Relaxed structures: amorphous Sb30Ge17Te34Se19

A learned potential made each cell by melting and quenching, and DFT then relaxed it at 0 K.

A cell of the glass, with its volume free (17 Ge, 30 Sb, 19 Se and 34 Te atoms), relaxed in r2SCAN+rVV10:
100
Lattice="14.7274 0 0 0 14.7274 0 0 0 14.7274" pbc="T T T"
Sb 0.667 8.887 0.123
Se 1.32 2.366 0.467
Ge 6.677 14.247 0.5
Se 2.115 5.905 0.631
Te 10.079 5.679 0.677
Sb 11.214 8.305 0.863
Sb 2.445 14.151 1.019
Sb 4.635 3.389 1.322
Sb 5.868 7.092 1.268
Ge 0.281 4.347 1.418
Se 8.406 12.073 1.419
Sb 10.432 13.686 1.483
Sb 4.891 10.24 1.569
Te 13.722 7.497 2.017
Se 7.088 2.971 2.198
Se 0.505 13.016 2.342
Te 4.736 13.115 2.431
Se 2.761 9.495 2.783
Sb 7.415 5.407 3.067
Se 9.773 8.732 3.091
Te 12.792 1.28 3.221
Se 4.821 5.736 3.405
Se 11.449 12.227 3.424
Te 9.217 0.734 3.486
Se 6.527 9.597 3.541
Ge 9.049 11.25 3.752
Ge 0.315 0.101 3.876
Te 11.847 5.207 3.856
Te 2.299 1.851 3.984
Sb 14.447 3.922 4.315
Sb 1.595 6.238 4.337
Sb 2.925 11.437 4.648
Sb 13.488 10.005 4.657
Sb 9.585 3.937 5.092
Sb 6.691 13.697 5.052
Sb 11.288 8.191 5.235
Ge 5.61 11.104 5.194
Sb 11.309 14.581 5.215
Ge 0.41 8.216 5.689
Te 0.306 14.003 6.351
Te 6.17 2.573 6.53
Se 2.789 5.127 6.457
Ge 1.937 1.481 6.69
Te 4.124 13.623 6.703
Te 8.807 6.106 6.839
Te 10.004 10.23 6.826
Te 2.206 9.721 6.854
Te 10.969 2.348 6.951
Sb 4.617 6.959 7.144
Te 8.668 13.575 7.115
Se 6.284 10.022 7.214
Te 14.64 3.131 7.287
Sb 12.672 11.108 7.264
Te 13.863 6.864 7.556
Sb 8.289 1.494 8.294
Ge 4.125 1.321 8.404
Sb 6.13 4.765 8.474
Ge 1.401 5.132 8.625
Sb 6.324 12.207 8.731
Sb 10.865 5.588 8.767
Ge 2.261 12.704 8.787
Sb 13.376 9.084 9.251
Te 3.08 7.748 9.381
Sb 10.543 8.321 9.831
Te 3.836 3.712 9.885
Se 2.271 0.125 10.063
Se 8.319 11.329 10.206
Te 10.956 0.576 10.259
Te 7.144 7.571 10.256
Te 6.37 0.384 10.378
Te 4.065 11.328 10.401
Te 9.146 4.152 10.591
Se 13.162 4.107 10.678
Te 14.009 12.54 10.863
Ge 11.314 2.945 11.496
Sb 4.473 6.475 11.591
Ge 8.34 13.384 11.739
Sb 6.508 9.765 11.974
Ge 4.439 13.512 12.067
Ge 12.04 13.806 12.094
Se 11.15 7.353 12.202
Ge 0.951 14.273 12.171
Te 0.06 7.755 12.286
Ge 12.822 10.332 12.411
Ge 6.849 2.266 12.456
Sb 0.257 3.06 12.746
Sb 1.843 5.622 12.813
Sb 8.769 6.513 12.909
Te 10.577 11.895 13.093
Te 4.056 8.745 13.246
Se 6.404 12.496 13.376
Te 2.368 12.272 13.621
Te 8.831 0.959 13.828
Te 13.152 0.561 13.934
Te 4.721 1.302 13.956
Te 5.873 4.991 14.044
Sb 11.239 2.761 14.228
Se 13.425 4.597 14.216
Te 8.065 8.937 14.317
Se 13.56 10.758 14.684

A cell of the glass, with its volume free (17 Ge, 30 Sb, 19 Se and 34 Te atoms), relaxed in r2SCAN+rVV10:
100
Lattice="14.6801 0 0 0 14.6801 0 0 0 14.6801" pbc="T T T"
Sb 6.59 3.098 0.059
Sb 10.905 7.079 0.331
Te 12.978 14.33 0.323
Te 1.447 6.306 0.37
Sb 2.401 3.661 0.47
Te 6.306 6.67 0.568
Ge 3.244 9.519 0.661
Te 5.293 11.352 0.935
Ge 6.854 14.011 1.104
Te 8.57 1.556 1.431
Te 12.87 9.556 1.527
Sb 14.586 1.636 1.624
Te 12.77 3.936 1.627
Sb 0.152 12.011 1.826
Te 2.257 14.134 1.934
Sb 7.927 9.952 2.17
Te 4.711 3.427 2.258
Ge 4.285 6.294 2.334
Te 9.252 12.498 2.384
Te 9.177 4.79 3.072
Te 1.994 10.094 3.084
Sb 1.248 6.595 3.401
Ge 3.914 12.409 3.498
Te 5.647 0.031 3.56
Te 1.474 3.766 3.649
Ge 13.419 0.49 3.786
Se 11.076 0.975 3.764
Se 5.633 7.794 3.791
Ge 7.362 2.734 3.851
Sb 11.84 10.714 4.008
Sb 11.533 3.542 4.146
Te 9.741 8.629 4.061
Se 13.419 6.751 4.182
Se 13.855 12.885 4.354
Sb 7.928 13.381 4.893
Sb 2.401 0.81 5.09
Te 6.415 11.042 5.106
Sb 7.968 6.298 5.374
Ge 13.274 8.826 5.403
Se 6.012 4.403 5.741
Se 2.607 13.022 5.692
Se 8.723 1.861 5.83
Sb 4.324 8.533 5.907
Te 14.368 1.692 6.058
Te 2.732 6.136 6.217
Ge 8.603 9.849 6.369
Sb 0.803 9.909 6.467
Te 10.306 11.891 6.641
Sb 3.479 2.818 6.962
Te 10.177 5.68 7.076
Ge 7.136 2.882 7.248
Te 13.273 14.328 7.576
Se 5.385 1.257 7.745
Te 6.508 7.915 7.741
Ge 1.178 7.578 7.788
Sb 11.967 8.475 7.757
Sb 4.658 12.794 8.08
Te 13.684 6.262 8.409
Se 3.553 10.493 8.548
Te 13.736 10.642 8.564
Se 2.407 14.178 8.821
Se 8.367 14.466 8.83
Te 11.013 2.817 9.248
Te 1.618 2.911 9.325
Ge 7.439 4.137 9.389
Se 7.218 11.102 9.428
Se 5.066 4.568 9.468
Sb 8.988 6.319 9.612
Ge 4.961 6.945 9.638
Sb 9.625 12.071 9.672
Ge 2.499 7.202 9.849
Sb 13.326 1.214 10.064
Ge 9.248 1.216 10.477
Sb 0.904 12.884 10.598
Sb 6.12 13.19 10.597
Ge 3.314 1.079 10.714
Te 10.168 9.247 10.787
Ge 2.763 10.889 10.759
Se 12.142 13.795 11.061
Se 7.432 2.563 11.186
Sb 1.488 5.065 11.227
Sb 11.45 5.145 11.18
Se 6.184 7.652 11.55
Se 1.894 8.769 11.567
Se 4.706 11.394 12.037
Sb 12.509 10.049 12.07
Se 1.604 0.066 12.336
Ge 10.419 0.18 12.386
Te 3.84 4.139 12.622
Te 13.375 3.148 12.689
Te 8.898 12.774 12.731
Te 12.985 7.451 13.078
Te 9.623 4.909 13.364
Sb 4.314 7.209 13.368
Te 5.366 0.731 13.758
Te 1.326 10.961 13.937
Sb 3.391 13.077 14.097
Sb 9.043 9.151 14.156
Sb 11.288 2.034 14.288
Sb 11.071 11.171 14.412

A cell of the glass, with its volume free (17 Ge, 30 Sb, 19 Se and 34 Te atoms), relaxed in r2SCAN+rVV10:
100
Lattice="14.826 0 0 0 14.826 0 0 0 14.826" pbc="T T T"
Se 4.705 0.726 0.199
Te 4.71 8.516 0.284
Ge 0.108 4.809 0.541
Sb 12.976 13.015 0.833
Sb 13.158 1.417 0.997
Sb 11.342 8.834 0.957
Ge 8.876 0.887 1.145
Te 3.708 4.683 1.224
Se 8.588 9.167 1.221
Se 6.604 12.493 1.247
Sb 0.997 10.258 1.451
Ge 2.15 13.978 1.542
Ge 6.556 0.118 1.558
Te 8.684 3.353 1.912
Te 10.91 11.424 2.047
Te 10.636 6.239 2.32
Te 0.832 1.449 2.461
Sb 4.636 11.536 2.717
Sb 2.202 6.5 2.899
Te 13.833 8.664 2.869
Se 0.73 12.36 2.91
Se 0.109 4.985 2.973
Te 10.296 14.529 2.97
Ge 8.651 7.71 3.12
Sb 6.288 6.463 3.156
Se 3.72 13.817 3.743
Ge 5.707 0.477 3.833
Te 12.568 2.773 3.84
Te 4.577 2.746 4.408
Sb 9.925 2.047 4.561
Ge 12.318 10.058 4.743
Sb 7.001 4.203 4.842
Ge 9.746 9.076 4.895
Se 8.604 11.218 4.892
Sb 12.517 5.395 4.96
Sb 4.955 8.27 4.98
Se 3.02 5.598 5.174
Sb 6.034 10.982 5.243
Sb 13.57 14.409 5.165
Te 7.475 14.432 5.475
Sb 1.276 3.238 5.743
Sb 1.203 8.511 6.031
Se 1.477 11.097 6.424
Se 10.459 4.621 6.517
Sb 13.748 11.818 6.528
Te 0.899 0.382 6.696
Te 13.177 8.163 6.662
Te 11.269 0.382 6.794
Se 14.299 4.698 6.949
Se 6.184 4.992 7.248
Te 8.901 7.92 7.205
Sb 6.01 7.52 7.536
Sb 6.738 1.041 7.939
Te 4.193 14.433 7.858
Sb 11.786 3.049 8.111
Te 2.845 3.753 8.094
Sb 8.236 10.678 8.069
Se 2.326 7.715 8.227
Te 10.925 11.463 8.231
Sb 11.867 8.917 9.229
Te 8.188 13.751 9.163
Se 4.862 10.729 9.303
Sb 14.172 13.023 9.401
Ge 3.276 1.572 9.482
Sb 2.204 10.045 9.483
Te 9.375 2.495 9.578
Ge 0.48 4.208 9.834
Se 14.603 1.705 10.097
Sb 8.771 5.207 10.136
Te 12.715 5.815 10.105
Ge 4.404 12.9 10.079
Te 13.987 10.332 10.448
Sb 5.889 4.878 10.6
Te 5.602 2.017 10.699
Ge 8.3 9.736 10.745
Te 1.857 13.006 11.011
Te 11.958 14.097 11.176
Te 6.337 7.999 11.317
Ge 1.809 1.226 11.526
Sb 6.585 13.746 11.627
Te 2.236 4.141 11.976
Te 2.209 8.769 12.025
Ge 12.901 1.771 12.051
Te 10.521 9.19 12.115
Sb 11.839 6.526 12.621
Te 7.777 11.444 12.657
Te 9.445 5.042 12.859
Ge 4.34 10.167 12.913
Te 5.925 4.565 13.402
Sb 10.9 12.97 13.604
Se 14.544 0.775 13.661
Se 9.773 0.553 13.772
Ge 3.154 6.38 13.824
Sb 7.071 7.161 13.983
Te 14.151 11.029 14.091
Ge 5.024 13.28 14.066
Se 3.039 11.983 14.372
Se 0.726 6.945 14.613
Sb 1.875 2.861 14.744
Te 12.568 4.093 14.66

A cell of the glass, with its volume free (17 Ge, 30 Sb, 19 Se and 34 Te atoms), relaxed in r2SCAN+rVV10:
100
Lattice="14.7548 0 0 0 14.7548 0 0 0 14.7548" pbc="T T T"
Se 5.89 9.951 0.114
Sb 7.026 6.018 0.212
Ge 14.193 11.033 0.237
Se 14.705 13.323 0.319
Ge 14.259 6.727 0.374
Se 7.373 2.124 0.512
Te 3.394 0.593 0.716
Se 13.698 4.246 0.716
Sb 2.696 3.747 0.976
Se 2.457 6.434 1.149
Te 11.779 10.629 1.193
Ge 2.274 12.733 1.187
Se 1.07 9.926 1.567
Te 9.982 4.917 1.96
Ge 10.753 0.863 2.129
Ge 9.008 2.538 2.177
Sb 4.565 9.281 2.233
Sb 5.622 1.094 2.685
Sb 8.887 8.132 2.713
Te 4.804 3.78 2.934
Se 9.541 13.744 3.014
Te 5.29 11.864 3.149
Te 13.758 7.392 3.223
Sb 12.963 4.513 3.345
Ge 1.407 6.353 3.336
Te 6.271 7.456 3.514
Sb 12.579 11.929 3.564
Te 12.766 1.353 3.69
Ge 0.264 10.728 3.777
Te 1.022 3.836 3.851
Te 1.352 13.206 3.904
Te 7.957 2.425 4.564
Te 8.687 10.253 4.566
Se 10.722 6.561 5.133
Ge 9.181 0.096 5.181
Te 2.885 7.262 5.238
Ge 2.064 9.745 5.299
Ge 11.188 10.454 5.364
Sb 3.559 12.049 5.387
Te 4.909 0.246 5.511
Sb 7.18 13.195 6.055
Sb 11.763 0.038 6.192
Sb 12.389 8.168 6.243
Te 0.462 1.216 6.454
Sb 10.76 4.097 6.478
Se 4.934 4.446 6.933
Te 5.487 10.138 6.946
Se 13.859 11.205 6.914
Te 7.418 6.474 6.951
Te 13.418 4.82 7.057
Te 10.411 11.946 7.448
Sb 3.606 2.262 7.464
Ge 0.896 9.831 7.502
Sb 8.257 9.07 7.632
Sb 1.125 13.654 7.937
Se 11.119 1.723 8.01
Ge 14.441 2.805 8.398
Se 0.391 7.776 8.719
Te 10.985 8.151 8.734
Se 7.952 2.744 8.794
Sb 9.159 5.113 8.767
Te 6.958 13.932 8.762
Sb 4.812 11.932 9.001
Sb 5.536 3.516 9.283
Te 1.823 3.999 9.338
Ge 12.139 10.649 9.309
Se 1.874 10.933 9.452
Te 13.512 13.663 9.455
Se 4.106 7.862 9.598
Se 2.679 14.633 9.877
Ge 1.974 8.665 10.293
Ge 8.741 11.915 10.335
Sb 13.06 1.594 10.384
Te 7.805 8.745 10.66
Te 10.101 14.255 10.694
Sb 6.577 6.139 10.928
Te 12.042 4.554 10.992
Sb 5.19 9.813 11.073
Ge 2.714 2.191 11.187
Sb 12.907 7.17 11.511
Se 10.718 10.559 11.546
Ge 1.026 13.726 11.692
Te 6.017 0.73 11.898
Te 0.416 1.623 12.506
Te 0.624 6.069 12.479
Se 7.401 11.891 12.498
Te 8.347 4.811 12.742
Se 14.297 10.086 12.778
Sb 11.415 12.792 12.769
Te 3.193 12.232 12.904
Sb 8.693 0.954 13.038
Sb 1.758 8.655 12.98
Te 4.181 4.029 13.232
Sb 4.841 6.794 13.204
Sb 5.354 13.692 13.922
Sb 11.272 4.374 14.071
Te 11.602 7.269 14.116
Sb 8.928 13.036 14.253
Te 11.666 0.986 14.494
Sb 8.175 8.715 14.666

A cell of the glass, with its volume free (17 Ge, 30 Sb, 19 Se and 34 Te atoms), relaxed in r2SCAN+rVV10:
100
Lattice="14.7092 0 0 0 14.7092 0 0 0 14.7092" pbc="T T T"
Te 3.743 2.753 0.006
Ge 12.49 4.638 0.087
Sb 0.884 2.216 0.247
Se 6.172 11.513 0.5
Ge 6.991 1.428 0.625
Te 9.21 14.671 0.651
Te 0.95 12.087 0.936
Ge 3.477 0.343 1.247
Te 8.771 4.191 1.269
Sb 1.218 5.333 1.438
Ge 11.297 12.367 1.797
Sb 10.761 1.846 2.121
Ge 12.888 8.249 2.09
Te 0.967 8.111 2.199
Sb 6.848 6.419 2.375
Sb 7.323 10.142 2.363
Se 1.519 0.992 2.463
Te 13.382 4.62 2.561
Se 4.593 7.92 2.683
Te 5.608 14.434 2.689
Sb 5.61 3.815 2.898
Se 12.377 14.423 3.007
Te 13.107 10.756 3.1
Te 9.099 12.13 3.518
Te 2.889 4.462 3.747
Te 3.157 11.093 3.884
Te 10.252 8.047 4.087
Ge 5.741 10.985 4.448
Se 8.913 0.991 4.466
Se 10.051 4.631 4.78
Ge 1.238 7.825 4.835
Sb 3.796 6.931 4.916
Sb 7.968 6.324 5.139
Sb 4.816 0.37 5.396
Sb 11.043 14.345 5.37
Sb 10.666 10.44 5.496
Ge 2.897 13.179 5.474
Te 6.283 3.714 5.631
Se 0.156 5.825 5.575
Se 0.667 13.818 5.557
Sb 0.392 10.26 5.741
Te 6.235 8.896 6.073
Sb 6.725 12.942 6.078
Sb 9.19 2.769 6.355
Sb 11.802 6.571 6.386
Te 12.126 1.975 6.547
Te 2.242 2.409 6.984
Te 12.913 9.13 7.276
Sb 8.622 9.764 7.561
Ge 3.086 12.27 7.765
Ge 0.524 6.5 7.987
Se 1.911 10.18 7.973
Te 8.984 14.192 7.992
Sb 0.424 0.515 8.067
Te 4.478 5.639 8.341
Te 9.76 7.287 8.258
Te 12.699 12.839 8.378
Ge 2.086 4.527 8.521
Te 5.599 11.969 8.588
Te 13.046 5.18 8.916
Sb 4.691 9.021 9.144
Se 5.708 1.706 9.212
Sb 11.65 0.627 9.488
Sb 6.738 4.049 9.496
Te 2.434 13.932 9.624
Sb 10.256 11.874 9.689
Se 6.862 7.844 9.865
Ge 13.85 10.443 9.921
Sb 7.793 0.398 10.45
Se 9.269 2.552 10.502
Te 13.993 1.797 10.591
Te 0.7 8.13 10.863
Se 11.589 9.792 11.027
Te 2.012 4.044 11.136
Sb 13.011 6.762 11.53
Te 3.811 10.403 11.549
Se 7.597 11.126 11.489
Sb 3.882 6.123 11.587
Te 10.6 13.73 11.824
Se 0.159 11.775 11.869
Ge 4.307 1.974 12.012
Sb 8.24 8.704 12.009
Te 6.024 4.205 12.294
Se 9.929 5.289 12.296
Sb 1.303 0.288 12.805
Ge 9.205 3.032 13.051
Ge 1.069 9.751 13.145
Te 6.044 0.067 13.176
Se 14.235 5.067 13.216
Ge 11.9 10.901 13.288
Se 6.496 7.758 13.705
Ge 8.193 12.141 13.733
Sb 13.834 13.267 13.82
Se 2.924 6.844 13.915
Te 11.838 2.19 14.109
Te 13.331 8.712 14.1
Sb 4.338 9.151 14.068
Sb 3.164 13.141 14.141
Te 9.708 10.018 14.622
Sb 10.306 6.183 14.702

A cell of the glass, with its volume free (17 Ge, 30 Sb, 19 Se and 34 Te atoms), relaxed in r2SCAN+rVV10:
100
Lattice="14.7874 0 0 0 14.7874 0 0 0 14.7874" pbc="T T T"
Ge 1.405 12.079 0.402
Ge 4.552 5.346 0.749
Sb 9.519 10.581 0.811
Se 10.513 13.058 0.841
Te 3.519 13.451 0.791
Se 14.326 13.539 0.792
Sb 2.134 6.387 1.182
Te 9.801 6.897 1.309
Sb 12.607 7.133 1.376
Te 0.62 2.572 1.498
Ge 12.598 3.379 1.529
Sb 8.326 0.356 1.951
Sb 13.015 11.53 1.967
Te 6.854 11.673 1.984
Sb 9.748 2.971 2.109
Sb 6.58 8.654 2.127
Te 0.769 10.193 2.137
Te 6.404 5.472 2.591
Te 5.943 1.498 3.002
Sb 3.974 9.436 3.097
Se 12.862 5.212 3.234
Se 11.641 1.561 3.379
Sb 1.254 4.631 3.44
Sb 14.631 0.328 3.743
Sb 9.871 10.592 3.75
Ge 10.14 6.7 4.034
Te 12.121 8.94 4.021
Se 2.382 14.536 4.06
Se 3.435 3.356 4.162
Ge 5.427 13.191 4.279
Te 8.936 4.007 4.627
Te 8 8.585 4.617
Ge 4.725 5.314 4.681
Sb 2.921 7.379 4.906
Sb 1.522 11.864 4.968
Te 13.441 12.854 5.002
Se 4.414 11.002 5.152
Te 8.177 13.533 5.156
Ge 11.59 3.158 5.355
Sb 6.973 1.328 5.66
Te 0.434 9.271 5.841
Te 14.476 2.191 5.955
Ge 2.445 0.597 6.473
Te 6.28 4.809 6.775
Te 5.001 14.405 6.887
Se 4.157 8.256 7.027
Ge 12.315 8.877 7.148
Te 13.197 6.207 7.234
Te 10.605 1.432 7.288
Te 10.85 11.828 7.444
Te 2.232 4.782 7.506
Te 1.876 12.901 7.668
Ge 13.086 0.899 7.836
Sb 13.656 13.016 8.137
Sb 8.555 13.285 8.091
Se 10.121 7.84 8.219
Sb 1.583 9.193 8.482
Sb 4.494 6.105 8.61
Ge 0.696 6.6 8.568
Sb 7.363 10.66 8.571
Ge 8.65 4.05 8.838
Se 1.601 1.353 9.349
Sb 4.517 2.142 9.558
Ge 11.917 6.554 9.634
Te 13.715 9.734 9.699
Sb 14.054 2.525 9.759
Te 7.403 1.862 9.921
Sb 9.901 10.036 9.854
Te 11.04 3.887 10.319
Te 7.621 5.922 10.591
Te 5.922 11.586 10.847
Te 0.012 5.69 10.944
Se 13.735 13.381 10.882
Se 3.909 4.247 10.982
Sb 2.091 14.241 11.11
Te 2.884 8.007 11.19
Se 4.539 0.374 11.446
Te 9.862 13.054 11.375
Ge 13.738 0.805 11.79
Sb 5.66 8.875 12.008
Sb 13.56 8.007 12.07
Sb 6.223 4.107 12.318
Sb 9.343 1.278 12.389
Te 8.726 9.082 12.422
Sb 10.279 5.481 12.605
Ge 7.97 11.711 12.827
Se 1.038 11.316 12.955
Se 0.992 0.806 13.066
Sb 1.321 8.768 13.382
Ge 11.858 12.915 13.475
Te 12.002 1.076 13.754
Se 8.948 3.628 13.799
Se 5.891 6.311 13.779
Te 12.984 5.24 13.894
Te 7.211 0.439 14.125
Sb 1.739 4.075 14.093
Se 4.651 9.677 14.286
Te 12.233 10.013 14.383
Ge 5.543 12.032 14.357
Se 4.12 3.127 14.782
